Relaxed structures: La2VIr4Si3

One point defect at a time was put into La2VIr4Si3: Ir vacancy (site 2 of 3); Ir interstitial. The perfect cell has 30 atoms. Its lattice was held, and the atoms relaxed.

La2VIr4Si3 (P-4m2), spin-polarized, relaxed in PBEsol:
{"group": "P-4m2", "cell": {"a": 4.14, "c": 10.121}, "sites": [["Ir", "1c", 0.5, 0.5, 0.5], ["Ir", "1d", 0, 0, 0.5], ["Ir", "2g", 0, 0.5, 0.8684], ["La", "2g", 0, 0.5, 0.2478], ["Si", "1b", 0.5, 0.5, 0], ["Si", "2g", 0, 0.5, 0.6258], ["V", "1a", 0, 0, 0]]}

A neutral Ir vacancy (site 2 of 3) in La2VIr4Si3 (P-4m2), 30-atom cell, spin-polarized, relaxed in r2SCAN:
{"group": "C222", "cell": {"a": 5.893, "b": 17.679, "c": 10.214}, "sites": [["Ir", "2c", 0, 0.5, 0.5], ["Ir", "4h", 0, 0.1687, 0.5], ["Ir", "4h", 0, 0.3327, 0.5], ["Ir", "4k", 0.25, 0.25, 0.8719], ["Ir", "8l", 0.2486, 0.0819, 0.1352], ["La", "4k", 0.25, 0.25, 0.2448], ["La", "8l", 0.25, 0.4162, 0.7446], ["Si", "2b", 0, 0.5, 0], ["Si", "4g", 0, 0.1653, 0], ["Si", "4k", 0.25, 0.25, 0.6276], ["Si", "8l", 0.2487, 0.0848, 0.3823], ["V", "2a", 0, 0, 0], ["V", "4g", 0, 0.3358, 0]]}

A neutral Ir vacancy (site 2 of 3) in La2VIr4Si3 (P-4m2), 30-atom cell, spin-polarized, relaxed in PBEsol:
{"group": "C222", "cell": {"a": 5.854, "b": 17.564, "c": 10.121}, "sites": [["Ir", "2c", 0, 0.5, 0.5], ["Ir", "4h", 0, 0.1687, 0.5], ["Ir", "4h", 0, 0.3334, 0.5], ["Ir", "4k", 0.25, 0.25, 0.8719], ["Ir", "8l", 0.2475, 0.0819, 0.1345], ["La", "4k", 0.25, 0.25, 0.2448], ["La", "8l", 0.2476, 0.416, 0.7472], ["Si", "2b", 0, 0.5, 0], ["Si", "4g", 0, 0.1653, 0], ["Si", "4k", 0.25, 0.25, 0.6283], ["Si", "8l", 0.2461, 0.0838, 0.381], ["V", "2a", 0, 0, 0], ["V", "4g", 0, 0.3356, 0]]}

A neutral Ir interstitial in La2VIr4Si3 (P-4m2), 30-atom cell, spin-polarized, relaxed in r2SCAN:
31
Lattice="4.1669 -4.1669 0 4.1669 8.3339 0 0 0 10.2136" pbc="T T T"
Si 6.139 6.247 0.047
V 4.248 0.107 0.113
V 4.159 8.228 0.104
Si 2.221 2.157 0.155
Ir 2.102 0.012 1.327
Ir 6.233 4.121 1.288
Ir 2.136 4.215 1.417
La 4.126 -2.079 2.503
La 4.148 6.214 2.513
La 4.201 2.111 2.566
Si 2.03 -0.005 3.739
Si 6.238 -0.002 3.832
Si 6.23 4.165 3.75
Ir 6.164 6.244 4.931
Ir 4.122 0.047 5.01
Ir 8.291 4.108 5.02
Ir 2.056 2.074 5.051
Ir 6.253 2.073 5.067
Ir 4.144 4.146 5.076
Si 4.066 -2.072 6.025
Si 4.137 2.079 6.323
Si 4.258 6.186 6.37
La 6.252 3.769 7.645
Ir 2.385 -2.002 7.674
La 6.176 -0.031 7.65
La 1.885 0.504 7.739
Ir 4.169 2.077 8.842
Ir 4.16 6.175 8.857
Ir 4.252 -2.031 9.327
Si 6.261 2.025 10.212
V 4.146 4.14 10.19

A neutral Ir interstitial in La2VIr4Si3 (P-4m2), 30-atom cell, spin-polarized, relaxed in PBEsol:
31
Lattice="4.1394 -4.1394 0 4.1399 8.2793 0 0 0 10.121" pbc="T T T"
Si 6.208 2.016 0.017
Si 6.112 6.212 0.046
V 4.228 0.08 0.115
Si 2.188 2.138 0.146
V 4.133 8.211 0.099
Ir 2.088 0.011 1.302
Ir 6.199 4.107 1.273
Ir 2.121 4.18 1.404
La 4.106 -2.07 2.483
La 4.169 2.084 2.531
La 4.129 6.19 2.483
Si 2.024 -0.005 3.692
Si 6.197 4.132 3.701
Si 6.198 -0.006 3.793
Ir 6.134 6.2 4.881
Ir 4.097 0.041 4.976
Ir 2.048 2.056 5.009
Ir 6.215 2.06 5.023
Ir 4.125 4.114 5.022
Ir 8.244 4.083 4.986
Si 4.052 -2.06 6.023
Si 4.115 2.067 6.282
Si 4.212 6.138 6.309
Ir 2.294 -1.99 7.596
La 6.141 -0.029 7.591
La 6.22 3.732 7.589
La 1.903 0.51 7.683
Ir 4.146 2.067 8.772
Ir 4.111 6.14 8.796
Ir 4.221 -2.006 9.151
V 4.108 4.113 10.102
